Relaxed crystal structures

Na2Si2H (C2/c), relaxed in r2SCAN:
{"group": "C2/c", "cell": {"a": 11.902, "b": 6.187, "c": 11.575, "beta": 116.97}, "sites": [["Na", "8f", 0.1489, 0.0805, 0.4235], ["Na", "8f", 0.1313, 0.3022, 0.134], ["Si", "8f", 0.0768, 0.189, 0.6742], ["Si", "8f", 0.0963, 0.4243, 0.8491], ["H", "8f", 0.1448, 0.3178, 0.6093]]}
